Relaxed crystal structures

Y2SbTe4 (Cmcm), relaxed in optB86b-vdW:
{"group": "Cmcm", "cell": {"a": 4.278, "b": 43.753, "c": 4.329}, "sites": [["Y", "4c", 0, 0.0982, 0.25], ["Y", "4c", 0, 0.3078, 0.25], ["Sb", "4c", 0, 0.75, 0.25], ["Te", "4c", 0, 0.9584, 0.25], ["Te", "4c", 0, 0.5416, 0.25], ["Te", "4c", 0, 0.3805, 0.25], ["Te", "4c", 0, 0.1715, 0.25]]}

Nd2SbTe5 (Amm2), relaxed in optB86b-vdW:
{"group": "Amm2", "cell": {"a": 4.334, "b": 4.361, "c": 26.244}, "sites": [["Nd", "2a", 0, 0, 0.1694], ["Nd", "2b", 0.5, 0, 0.8315], ["Sb", "2b", 0.5, 0, 0.0642], ["Te", "2a", 0, 0, 0.9288], ["Te", "2a", 0, 0, 0.5745], ["Te", "2b", 0.5, 0, 0.4287], ["Te", "2a", 0, 0, 0.2949], ["Te", "2b", 0.5, 0, 0.7057]]}

YGeTe4 (P4/nmm), relaxed in optB86b-vdW:
{"group": "P4/nmm", "origin": 1, "cell": {"a": 4.312, "c": 18.814}, "sites": [["Y", "2c", 0, 0.5, 0.1081], ["Ge", "2c", 0, 0.5, 0.5695], ["Te", "2c", 0, 0.5, 0.9398], ["Te", "4f", 0, 0, 0.2411], ["Te", "2c", 0, 0.5, 0.4251]]}

YSbTe4 (P4/nmm), relaxed in optB86b-vdW:
{"group": "P4/nmm", "origin": 1, "cell": {"a": 4.415, "c": 18.265}, "sites": [["Y", "2c", 0, 0.5, 0.1107], ["Sb", "2c", 0, 0.5, 0.5836], ["Te", "2c", 0, 0.5, 0.9378], ["Te", "4f", 0, 0, 0.2444], ["Te", "2c", 0, 0.5, 0.4266]]}

NdSbTe4 (P4/nmm), relaxed in optB86b-vdW:
{"group": "P4/nmm", "origin": 1, "cell": {"a": 4.446, "c": 18.544}, "sites": [["Nd", "2c", 0, 0.5, 0.1126], ["Sb", "2c", 0, 0.5, 0.5818], ["Te", "2c", 0, 0.5, 0.9364], ["Te", "4f", 0, 0, 0.248], ["Te", "2c", 0, 0.5, 0.4275]]}

YSbTe4 (P4/nmm), relaxed in r2SCAN+rVV10:
{"group": "P4/nmm", "origin": 1, "cell": {"a": 4.413, "c": 18.453}, "sites": [["Y", "2c", 0, 0.5, 0.1097], ["Sb", "2c", 0, 0.5, 0.5805], ["Te", "2c", 0, 0.5, 0.9383], ["Te", "4f", 0, 0, 0.2436], ["Te", "2c", 0, 0.5, 0.4271]]}

LaSb2Te5 (P4/nmm), relaxed in optB86b-vdW:
{"group": "P4/nmm", "origin": 1, "cell": {"a": 4.494, "c": 24.79}, "sites": [["La", "2c", 0, 0.5, 0.0843], ["Sb", "2c", 0, 0.5, 0.4322], ["Sb", "2c", 0, 0.5, 0.6888], ["Te", "2c", 0, 0.5, 0.9504], ["Te", "4f", 0, 0, 0.1869], ["Te", "2c", 0, 0.5, 0.3171], ["Te", "2c", 0, 0.5, 0.5711]]}

Sb2Te2I (I4/mmm), relaxed in optB86b-vdW:
{"group": "I4/mmm", "cell": {"a": 4.425, "c": 17.961}, "sites": [["I", "2a", 0, 0, 0], ["Sb", "4e", 0, 0, 0.1706], ["Te", "4e", 0, 0, 0.3371]]}

YSbTe4 (P4mm), relaxed in optB86b-vdW:
{"group": "P4mm", "cell": {"a": 4.291, "c": 20.457}, "sites": [["Y", "1a", 0, 0, 0.1024], ["Y", "1b", 0.5, 0.5, 0.9018], ["Sb", "1a", 0, 0, 0.4314], ["Sb", "1a", 0, 0, 0.5744], ["Te", "1a", 0, 0, 0.9468], ["Te", "1b", 0.5, 0.5, 0.0574], ["Te", "2c", 0.5, 0, 0.2249], ["Te", "2c", 0.5, 0, 0.7791], ["Te", "1b", 0.5, 0.5, 0.4015], ["Te", "1b", 0.5, 0.5, 0.6044]]}

YSbTe4 (Pm), relaxed in optB86b-vdW:
{"group": "Pm", "cell": {"a": 4.334, "b": 4.287, "c": 20.388, "beta": 92.32}, "sites": [["Y", "1a", 0.0118, 0, 0.103], ["Y", "1b", 0.4773, 0.5, 0.9008], ["Sb", "1a", 1.0037, 0, 0.4323], ["Sb", "1a", -0.0199, 0, 0.5753], ["Te", "1a", 0.9849, 0, 0.9465], ["Te", "1b", 0.504, 0.5, 0.0576], ["Te", "1a", 0.5356, 0, 0.2258], ["Te", "1b", 0.0355, 0.5, 0.2262], ["Te", "1a", 0.4525, 0, 0.7782], ["Te", "1b", 0.9527, 0.5, 0.7785], ["Te", "1b", 0.558, 0.5, 0.4033], ["Te", "1b", 0.4272, 0.5, 0.6043]]}

YSbTe4 (Pccm), relaxed in optB86b-vdW:
{"group": "Pccm", "cell": {"a": 12.545, "b": 18.308, "c": 6.216}, "sites": [["Y", "4q", 0.6266, 0.1104, 0], ["Y", "4q", 0.1231, 0.1109, 0], ["Sb", "4q", 0.6274, 0.4181, 0], ["Sb", "4q", 0.8719, 0.4184, 0], ["Te", "4q", 0.8754, 0.062, 0], ["Te", "4q", 0.3745, 0.0623, 0], ["Te", "4k", 0, 0.2441, 0.25], ["Te", "4l", 0.5, 0.2435, 0.25], ["Te", "8r", 0.2502, 0.2437, 0.2498], ["Te", "4q", 0.1202, 0.4252, 0], ["Te", "4q", 0.3799, 0.4254, 0]]}
